Relaxed crystal structures

InPb2Sb (I-42d), relaxed in r2SCAN+rVV10:
{"group": "I-42d", "cell": {"a": 6.743, "c": 13.506}, "sites": [["In", "4a", 0, 0, 0], ["Pb", "8d", 0.2422, 0.25, 0.125], ["Sb", "4b", 0, 0, 0.5]]}

InSn2Bi (I-42d), relaxed in PBEsol:
{"group": "I-42d", "cell": {"a": 6.648, "c": 13.355}, "sites": [["In", "4a", 0, 0, 0], ["Sn", "8d", 0.233, 0.25, 0.125], ["Bi", "4b", 0, 0, 0.5]]}
